Relaxed structures from a DFT study of these cases:
- the reaction O-H* + HfCp(NMe2)3 → O-Hf(NMe2)3* + CpH (HfCp(NMe2)3 = (cyclopentadienyl)tris(dimethylamido)hafnium) on methylated amorphous SiO2 (a model of SiOCH), with 2.8 Si-CH3 and 1.4 OH per nm²
- the reaction O-H* + HfCp(NMe2)3 → O-Hf(C5H5)(NMe2)2* + HNMe2 (HfCp(NMe2)3 = (cyclopentadienyl)tris(dimethylamido)hafnium) on methylated amorphous SiO2 (a model of SiOCH), with 2.8 Si-CH3 and 1.4 OH per nm²
- (cyclopentadienyl)tris(dimethylamido)hafnium adsorbed on methylated amorphous SiO2 (a model of SiOCH), with 2.8 Si-CH3 and 1.4 OH per nm²

They can include metastable forms and reference structures, such as a clean host or a free molecule. Learned potentials proposed many of the starting structures, and made any amorphous part.

A slab (C4H20O56Si29), relaxed in r2SCAN+rVV10 with the first 34 atoms held:
109
Lattice="12.0481 0 0 -0.1842 12.0409 0 0 0 32.5" pbc="T T F"
H 6.495 8.504 6
H 1.397 2.37 6.221
H 5.891 4.253 6.189
H 11.44 11.547 6.236
O 0.269 11.59 6.618
O 0.771 2.226 6.933
O 8.161 3.645 7.092
H 10.634 4.226 7.212
Si 6.606 3.958 7.436
Si 6.571 8.685 7.449
Si 0.771 0.764 7.654
O 7.192 10.182 7.744
H 2.94 4.14 7.884
Si 9.444 3.98 8.027
O 5.941 2.668 8.148
O 7.549 7.546 8.092
O 5.076 8.57 8.086
O 2.237 0.405 8.21
O 6.488 5.182 8.481
O 9.145 0.083 8.704
O 11.695 0.874 8.784
O 9.067 5.368 8.81
O 3.884 10.753 8.875
O 9.703 2.679 8.951
Si 7.654 6.183 8.968
Si 7.948 10.878 9
Si 3.326 0.06 9.346
Si 10.2 1.178 9.301
Si 4.285 9.267 9.312
O 8.806 9.659 9.647
O 2.968 8.441 9.835
O 6.863 11.426 10.101
O 5.329 9.28 10.562
O 2.308 11.819 10.685
Si 3.014 4.297 9.332
O 3.009 5.892 9.472
O 4.473 1.164 9.663
Si 5.368 2.515 9.671
O 4.383 3.745 9.99
O 1.801 3.596 10.152
O 7.306 6.465 10.516
Si 2.849 7.024 10.582
O 6.538 2.628 10.81
O 10.326 1.085 10.903
Si 9.202 9.48 11.211
O 1.409 6.795 11.296
O 11.728 3.257 11.549
O 10.683 10.025 11.468
O 4.136 7.033 11.584
Si 1.3 3.316 11.669
O 9.018 7.968 11.721
Si 7.094 11.466 11.714
Si 10.47 2.326 11.933
O 9.044 3.151 11.876
Si 4.967 8.403 11.919
Si 7.58 2.412 12.039
Si 7.672 7.092 11.953
Si 2.008 0.296 12.131
O 7.933 0.846 12.062
O 8.182 10.355 12.096
O 1.967 1.929 12.217
O 0.318 11.831 12.331
O 6.408 7.968 12.518
O 1.69 4.575 12.644
O 5.864 11.264 12.743
Si 1.162 6.121 12.758
Si 11.442 10.596 12.771
O 3.971 9.251 12.866
O 7.996 5.964 13.036
O 0.286 9.347 13.267
O 2.736 11.623 13.265
O 10.767 1.799 13.418
O 11.703 6.126 13.364
O 7.074 2.758 13.541
H 9.216 3.895 13.74
O 1.938 7.17 13.747
O 10.419 11.222 13.883
Si 3.354 10.284 13.956
Si 1.138 8.478 14.342
Si 5.966 11.245 14.41
Si 10.319 0.68 14.499
O 9.171 4.283 14.623
Si 8.501 5.775 14.576
H 7.048 9.109 14.714
H 8.274 10.368 14.705
O 8.781 1.013 14.835
O 6.229 0.726 14.928
Si 7.382 1.864 14.911
Si 11.299 6.488 14.941
O 9.708 6.816 14.95
O 2.255 9.513 14.88
O 4.53 10.716 14.949
C 7.272 10.124 15.046
H 6.233 5.469 15.442
O 0.057 7.867 15.378
C 7.106 6.052 15.736
H 6.828 7.108 15.717
H 11.419 4.183 15.794
O 11.164 0.843 15.87
H 11.914 0.265 16.014
H 0.871 5.081 16.089
C 11.829 5.15 16.083
H 7.255 10.139 16.139
C 7.242 2.768 16.498
H 6.332 3.366 16.539
H 8.099 3.403 16.701
H 7.367 5.798 16.764
H 11.51 5.371 17.104
H 7.174 2.011 17.283

A slab (C13H36HfN2O56Si29), relaxed in r2SCAN+rVV10 with the first 34 atoms held:
137
Lattice="12.0481 0 0 -0.1842 12.0409 0 0 0 32.5" pbc="T T F"
H 6.495 8.504 6
H 1.397 2.37 6.221
H 5.891 4.253 6.189
H 11.44 11.547 6.236
O 0.269 11.59 6.618
O 0.771 2.226 6.933
O 8.161 3.645 7.092
H 10.634 4.226 7.212
Si 6.606 3.958 7.436
Si 6.571 8.685 7.449
Si 0.771 0.764 7.654
O 7.192 10.182 7.744
H 2.94 4.14 7.884
Si 9.444 3.98 8.027
O 5.941 2.668 8.148
O 7.549 7.546 8.092
O 5.076 8.57 8.086
O 2.237 0.405 8.21
O 6.488 5.182 8.481
O 9.145 0.083 8.704
O 11.695 0.874 8.784
O 9.067 5.368 8.81
O 3.884 10.753 8.875
O 9.703 2.679 8.951
Si 7.654 6.183 8.968
Si 7.948 10.878 9
Si 3.326 0.06 9.346
Si 10.2 1.178 9.301
Si 4.285 9.267 9.312
O 8.806 9.659 9.647
O 2.968 8.441 9.835
O 6.863 11.426 10.101
O 5.329 9.28 10.562
O 2.308 11.819 10.685
Si 3.017 4.298 9.328
O 3.013 5.893 9.456
O 4.47 1.165 9.66
Si 5.365 2.514 9.668
O 4.385 3.747 9.989
O 1.806 3.6 10.152
O 7.311 6.46 10.518
Si 2.85 7.02 10.571
O 6.532 2.618 10.804
O 10.319 1.089 10.904
Si 9.199 9.487 11.217
O 1.403 6.786 11.271
O 11.721 3.263 11.521
O 10.666 10.051 11.507
O 4.137 7.021 11.573
Si 1.291 3.316 11.663
O 9.021 7.97 11.719
Si 7.087 11.467 11.714
O 9.026 3.163 11.849
Si 10.454 2.346 11.918
Si 4.97 8.391 11.91
Si 7.572 2.413 12.033
Si 7.681 7.088 11.954
Si 2.001 0.294 12.133
O 7.924 0.845 12.077
O 8.162 10.346 12.098
O 1.963 1.931 12.218
O 0.311 11.841 12.346
O 6.407 7.955 12.516
O 1.67 4.577 12.644
Si 1.143 6.127 12.736
O 5.85 11.252 12.731
Si 11.402 10.643 12.82
O 3.964 9.234 12.851
O 8.016 5.966 13.042
O 11.681 6.14 13.337
O 0.224 9.384 13.345
O 2.735 11.612 13.262
O 10.738 1.865 13.415
O 7.057 2.772 13.527
O 1.913 7.186 13.717
H 9.206 3.862 13.816
Si 3.358 10.267 13.941
O 10.38 11.304 13.906
Si 1.117 8.48 14.35
Si 5.967 11.234 14.395
Si 10.329 0.772 14.543
Si 8.49 5.78 14.591
O 9.124 4.275 14.685
H 7.137 9.129 14.655
H 8.294 10.45 14.749
O 6.221 0.716 14.9
O 8.774 1.088 14.887
Si 7.343 1.884 14.906
Si 11.304 6.462 14.928
O 2.264 9.492 14.873
O 4.538 10.685 14.936
O 9.716 6.795 14.977
C 7.293 10.139 15.036
H 2.19 2.018 15.409
O 0.073 7.823 15.4
H 6.221 5.488 15.461
H 6.785 7.15 15.642
H 11.443 4.12 15.683
C 7.082 6.103 15.725
O 11.247 0.961 15.822
H 0.909 5.008 15.95
C 11.866 5.074 15.998
H 7.23 10.111 16.127
H 2.189 11.487 16.185
C 2.252 1.664 16.429
H 6.035 3.251 16.425
C 7.032 2.807 16.46
H 7.762 3.578 16.679
H 11.806 10.374 16.687
C 2.343 0.308 16.831
H 7.338 5.914 16.769
H 11.593 5.244 17.042
H 7.03 2.079 17.275
H 10.43 9.633 17.49
Hf 0.1 1.006 17.591
C 2.211 2.458 17.593
H 2.112 3.533 17.625
C 11.379 10.158 17.674
H 9.56 1.639 17.855
H 9.517 3.391 18.086
C 2.38 0.268 18.246
H 0.011 9.453 18.176
N 11.181 11.377 18.433
C 9.867 2.448 18.528
C 2.286 1.596 18.718
N 11.31 2.462 18.717
H 2.261 11.419 18.852
H 11.324 4.506 19.237
H 9.332 2.301 19.478
C 11.696 3.535 19.598
H 0.731 3.602 19.686
H 9.649 10.624 19.671
C 10.625 11.128 19.74
H 2.271 1.898 19.754
H 10.669 0.026 20.278
H 11.277 10.482 20.349
H 11.28 3.394 20.607

A slab (C13H36HfN2O56Si29), relaxed in r2SCAN+rVV10 with the first 34 atoms held:
137
Lattice="12.0481 0 0 -0.1842 12.0409 0 0 0 32.5" pbc="T T F"
H 6.495 8.504 6
H 1.397 2.37 6.221
H 5.891 4.253 6.189
H 11.44 11.547 6.236
O 0.269 11.59 6.618
O 0.771 2.226 6.933
O 8.161 3.645 7.092
H 10.634 4.226 7.212
Si 6.606 3.958 7.436
Si 6.571 8.685 7.449
Si 0.771 0.764 7.654
O 7.192 10.182 7.744
H 2.94 4.14 7.884
Si 9.444 3.98 8.027
O 5.941 2.668 8.148
O 7.549 7.546 8.092
O 5.076 8.57 8.086
O 2.237 0.405 8.21
O 6.488 5.182 8.481
O 9.145 0.083 8.704
O 11.695 0.874 8.784
O 9.067 5.368 8.81
O 3.884 10.753 8.875
O 9.703 2.679 8.951
Si 7.654 6.183 8.968
Si 7.948 10.878 9
Si 3.326 0.06 9.346
Si 10.2 1.178 9.301
Si 4.285 9.267 9.312
O 8.806 9.659 9.647
O 2.968 8.441 9.835
O 6.863 11.426 10.101
O 5.329 9.28 10.562
O 2.308 11.819 10.685
Si 3.017 4.298 9.331
O 3.017 5.893 9.466
O 4.473 1.163 9.663
Si 5.369 2.514 9.672
O 4.384 3.744 9.99
O 1.804 3.603 10.155
O 7.304 6.464 10.516
Si 2.852 7.023 10.578
O 6.534 2.626 10.815
O 10.321 1.083 10.903
Si 9.203 9.479 11.211
O 1.407 6.793 11.282
O 11.725 3.254 11.537
O 10.684 10.022 11.467
O 4.135 7.032 11.584
Si 1.294 3.317 11.668
O 9.018 7.966 11.721
Si 7.093 11.464 11.715
Si 10.465 2.326 11.932
O 9.04 3.153 11.869
Si 4.968 8.402 11.917
Si 7.58 2.411 12.042
Si 7.672 7.091 11.952
Si 2 0.298 12.128
O 7.929 0.844 12.065
O 8.177 10.348 12.095
O 1.97 1.933 12.218
O 0.307 11.844 12.32
O 6.406 7.965 12.519
O 1.672 4.578 12.648
Si 1.148 6.127 12.743
O 5.864 11.257 12.745
Si 11.428 10.615 12.772
O 3.97 9.25 12.863
O 7.995 5.961 13.036
O 11.68 6.144 13.332
O 0.29 9.373 13.268
O 2.726 11.62 13.263
O 10.76 1.818 13.419
O 7.085 2.757 13.548
O 1.918 7.173 13.739
H 9.22 3.875 13.759
O 10.387 11.235 13.858
Si 3.351 10.282 13.951
Si 1.129 8.491 14.334
Si 5.964 11.244 14.41
Si 10.343 0.693 14.515
O 9.188 4.288 14.632
Si 8.495 5.768 14.574
H 7.052 9.106 14.724
H 8.271 10.374 14.723
O 8.785 1 14.838
O 6.228 0.724 14.927
Si 7.392 1.852 14.913
Si 11.288 6.495 14.909
O 2.264 9.5 14.884
O 4.525 10.715 14.947
O 9.698 6.816 14.955
C 7.268 10.122 15.056
H 6.229 5.448 15.442
O 0.038 7.873 15.358
H 2.411 1.078 15.515
H 11.495 4.176 15.706
C 7.098 6.038 15.734
H 6.812 7.092 15.712
O 11.248 0.823 15.811
H 0.91 5.138 16.02
C 11.864 5.15 16.025
H 7.24 10.141 16.149
C 7.243 2.757 16.501
C 2.297 1.051 16.589
H 6.312 3.322 16.555
H 8.081 3.419 16.693
H 7.36 5.787 16.762
H 10.334 9.285 16.791
H 1.53 3.092 17.058
H 11.542 5.331 17.054
H 2.722 11.019 17.095
H 9.742 10.892 17.244
H 7.21 1.998 17.287
C 1.831 2.114 17.404
C 2.372 11.986 17.424
Hf 0.048 0.393 17.555
C 10.345 10.042 17.586
H 0.467 8.524 17.709
H 10.754 2.97 17.82
N 11.706 10.46 17.913
C 0.433 9.354 18.425
H 9.835 9.625 18.467
H 1.454 9.663 18.64
C 1.82 1.666 18.748
C 2.258 0.322 18.759
C 10.426 2.559 18.781
N 10.741 1.15 18.874
H 9.342 2.732 18.85
H -0.007 8.965 19.357
H 1.509 2.242 19.607
H 10.903 3.151 19.581
H 2.159 11.734 19.632
C 10.257 0.572 20.105
H 10.32 11.551 20.15
H 9.165 0.674 20.194
H 10.697 1.059 20.991

A slab (C10H37HfN3O56Si29), relaxed in r2SCAN+rVV10 with the first 34 atoms held:
136
Lattice="12.0481 0 0 -0.1842 12.0409 0 0 0 32.5" pbc="T T F"
H 6.495 8.504 6
H 1.397 2.37 6.221
H 5.891 4.253 6.189
H 11.44 11.547 6.236
O 0.269 11.59 6.618
O 0.771 2.226 6.933
O 8.161 3.645 7.092
H 10.634 4.226 7.212
Si 6.606 3.958 7.436
Si 6.571 8.685 7.449
Si 0.771 0.764 7.654
O 7.192 10.182 7.744
H 2.94 4.14 7.884
Si 9.444 3.98 8.027
O 5.941 2.668 8.148
O 7.549 7.546 8.092
O 5.076 8.57 8.086
O 2.237 0.405 8.21
O 6.488 5.182 8.481
O 9.145 0.083 8.704
O 11.695 0.874 8.784
O 9.067 5.368 8.81
O 3.884 10.753 8.875
O 9.703 2.679 8.951
Si 7.654 6.183 8.968
Si 7.948 10.878 9
Si 3.326 0.06 9.346
Si 10.2 1.178 9.301
Si 4.285 9.267 9.312
O 8.806 9.659 9.647
O 2.968 8.441 9.835
O 6.863 11.426 10.101
O 5.329 9.28 10.562
O 2.308 11.819 10.685
Si 3.018 4.299 9.33
O 3.017 5.894 9.465
O 4.472 1.164 9.662
Si 5.367 2.514 9.67
O 4.385 3.745 9.99
O 1.804 3.603 10.152
O 7.306 6.463 10.517
Si 2.851 7.022 10.578
O 6.534 2.625 10.811
O 10.322 1.087 10.903
Si 9.202 9.481 11.213
O 1.408 6.786 11.284
O 11.724 3.262 11.531
O 10.679 10.028 11.484
O 4.134 7.032 11.584
Si 1.295 3.316 11.664
O 9.018 7.967 11.72
Si 7.094 11.467 11.714
Si 10.463 2.336 11.924
O 9.036 3.158 11.863
Si 4.968 8.402 11.918
Si 7.578 2.412 12.038
Si 7.673 7.091 11.952
Si 2.002 0.294 12.132
O 7.932 0.846 12.066
O 8.174 10.349 12.096
O 1.964 1.929 12.213
O 0.313 11.833 12.334
O 6.407 7.964 12.518
O 1.679 4.571 12.649
Si 1.155 6.121 12.749
O 5.862 11.263 12.739
Si 11.423 10.615 12.792
O 3.972 9.249 12.865
O 7.999 5.963 13.038
O 11.693 6.132 13.349
O 0.263 9.363 13.302
O 2.735 11.619 13.263
O 10.757 1.831 13.413
O 7.074 2.759 13.54
O 1.927 7.173 13.735
H 9.218 3.881 13.763
O 10.392 11.255 13.881
Si 3.353 10.281 13.956
Si 1.131 8.478 14.346
Si 5.969 11.242 14.403
Si 10.34 0.718 14.519
O 9.161 4.28 14.641
Si 8.497 5.774 14.578
H 7.083 9.115 14.691
H 8.283 10.399 14.729
O 8.784 1.025 14.849
O 6.229 0.723 14.924
Si 7.382 1.863 14.909
Si 11.298 6.479 14.93
O 2.264 9.498 14.881
O 4.533 10.711 14.945
H 3.237 1.776 15.034
O 9.708 6.811 14.954
C 7.279 10.128 15.044
H 1.697 2.602 15.306
H 6.229 5.466 15.444
O 0.065 7.844 15.387
H 11.438 4.152 15.711
C 7.099 6.056 15.735
H 6.815 7.11 15.706
O 11.248 0.887 15.811
C 2.62 2.27 15.797
C 11.819 5.116 16.049
H 3.159 3.172 16.126
H 0.862 5.07 16.107
H 7.238 10.127 16.137
C 7.202 2.771 16.494
H 6.275 3.344 16.52
H 8.039 3.43 16.707
H 0.488 10.476 16.683
H 4.179 0.361 16.816
H 7.359 5.811 16.765
N 2.33 1.382 16.91
H 11.446 5.291 17.06
H 7.139 2.016 17.282
Hf 0.395 1.058 17.385
C 3.538 0.882 17.536
C 0.293 10.229 17.735
H 11.445 9.594 17.753
H 4.128 1.705 17.969
H 1.146 9.626 18.076
H 3.286 0.188 18.341
H 9.888 1.94 18.261
H 10.072 3.684 18.478
N 0.129 11.439 18.523
N 11.871 2.565 18.602
C 10.444 2.705 18.817
H 1.653 3.436 19.113
H 0.298 4.577 19.058
C 0.59 3.551 19.328
H 10.177 2.599 19.879
C -0.131 11.171 19.916
H 11.01 10.563 20.05
H 0.446 3.452 20.414
H 0.699 10.62 20.382
H 11.969 0.066 20.461

A slab (C10H37HfN3O56Si29), relaxed in r2SCAN+rVV10 with the first 34 atoms held:
136
Lattice="12.0481 0 0 -0.1842 12.0409 0 0 0 32.5" pbc="T T F"
H 6.495 8.504 6
H 1.397 2.37 6.221
H 5.891 4.253 6.189
H 11.44 11.547 6.236
O 0.269 11.59 6.618
O 0.771 2.226 6.933
O 8.161 3.645 7.092
H 10.634 4.226 7.212
Si 6.606 3.958 7.436
Si 6.571 8.685 7.449
Si 0.771 0.764 7.654
O 7.192 10.182 7.744
H 2.94 4.14 7.884
Si 9.444 3.98 8.027
O 5.941 2.668 8.148
O 7.549 7.546 8.092
O 5.076 8.57 8.086
O 2.237 0.405 8.21
O 6.488 5.182 8.481
O 9.145 0.083 8.704
O 11.695 0.874 8.784
O 9.067 5.368 8.81
O 3.884 10.753 8.875
O 9.703 2.679 8.951
Si 7.654 6.183 8.968
Si 7.948 10.878 9
Si 3.326 0.06 9.346
Si 10.2 1.178 9.301
Si 4.285 9.267 9.312
O 8.806 9.659 9.647
O 2.968 8.441 9.835
O 6.863 11.426 10.101
O 5.329 9.28 10.562
O 2.308 11.819 10.685
Si 3.02 4.298 9.33
O 3.023 5.894 9.462
O 4.473 1.163 9.662
Si 5.369 2.513 9.671
O 4.386 3.744 9.991
O 1.805 3.605 10.152
O 7.306 6.461 10.517
Si 2.851 7.022 10.574
O 6.534 2.621 10.815
O 10.323 1.086 10.903
Si 9.199 9.48 11.214
O 1.406 6.786 11.274
O 11.724 3.259 11.53
O 10.674 10.033 11.485
O 4.132 7.033 11.582
Si 1.293 3.316 11.663
O 9.018 7.965 11.719
Si 7.091 11.466 11.715
Si 10.465 2.332 11.927
O 9.038 3.156 11.867
Si 4.968 8.4 11.918
Si 7.58 2.408 12.041
Si 7.674 7.089 11.952
Si 1.999 0.294 12.128
O 7.936 0.843 12.067
O 8.165 10.342 12.097
O 1.965 1.93 12.211
O 0.309 11.838 12.332
O 6.407 7.96 12.517
O 1.674 4.575 12.646
Si 1.148 6.125 12.738
O 5.859 11.272 12.745
Si 11.42 10.618 12.793
O 3.98 9.249 12.871
O 8 5.96 13.037
O 11.683 6.143 13.329
O 0.265 9.366 13.294
O 2.729 11.615 13.258
O 10.761 1.83 13.416
O 7.078 2.752 13.546
O 1.921 7.174 13.727
H 9.215 3.877 13.762
O 10.391 11.255 13.883
Si 3.351 10.28 13.956
Si 1.127 8.48 14.339
Si 5.964 11.247 14.41
Si 10.353 0.718 14.528
O 9.158 4.275 14.641
Si 8.494 5.769 14.578
H 7.077 9.114 14.67
H 8.274 10.4 14.754
O 6.24 0.723 14.94
O 8.798 1.029 14.863
Si 7.394 1.864 14.919
Si 11.297 6.476 14.915
O 2.263 9.493 14.878
O 4.523 10.727 14.949
H 2.619 3.014 15.005
O 9.707 6.802 14.958
C 7.265 10.12 15.047
H 2.167 1.311 15.12
O 0.06 7.842 15.377
H 6.246 5.42 15.487
H 6.771 7.097 15.649
C 2.667 2.129 15.657
H 11.433 4.146 15.668
C 7.096 6.057 15.733
O 11.273 0.877 15.813
H 3.722 1.836 15.76
H 0.896 5.021 15.959
C 11.855 5.096 15.995
H 7.206 10.097 16.138
C 7.209 2.779 16.5
H 6.27 3.332 16.529
H 8.031 3.459 16.701
H 7.375 5.881 16.772
N 2.033 2.362 16.944
H 11.575 5.267 17.037
H 2.708 4.357 17.135
Hf 0.515 1.087 17.316
H 7.172 2.029 17.294
H 0.479 9.446 17.397
H 2.875 10.168 17.357
C 2.678 3.41 17.695
H 10.477 3.002 17.761
N 1.218 11.394 17.816
H 3.26 11.845 17.774
H 3.72 3.149 17.935
H 11.305 10.618 17.899
C 2.599 11.008 18.006
C 0.295 10.299 18.062
H 2.148 3.588 18.633
C 10.552 2.693 18.81
N 11.589 1.692 18.981
H 2.785 10.701 19.046
H 9.564 2.312 19.107
H 0.363 9.941 19.1
H 10.754 3.595 19.406
C 11.676 1.221 20.344
H 0.402 0.456 20.431
H 10.725 0.786 20.685
H 11.925 2.037 21.038
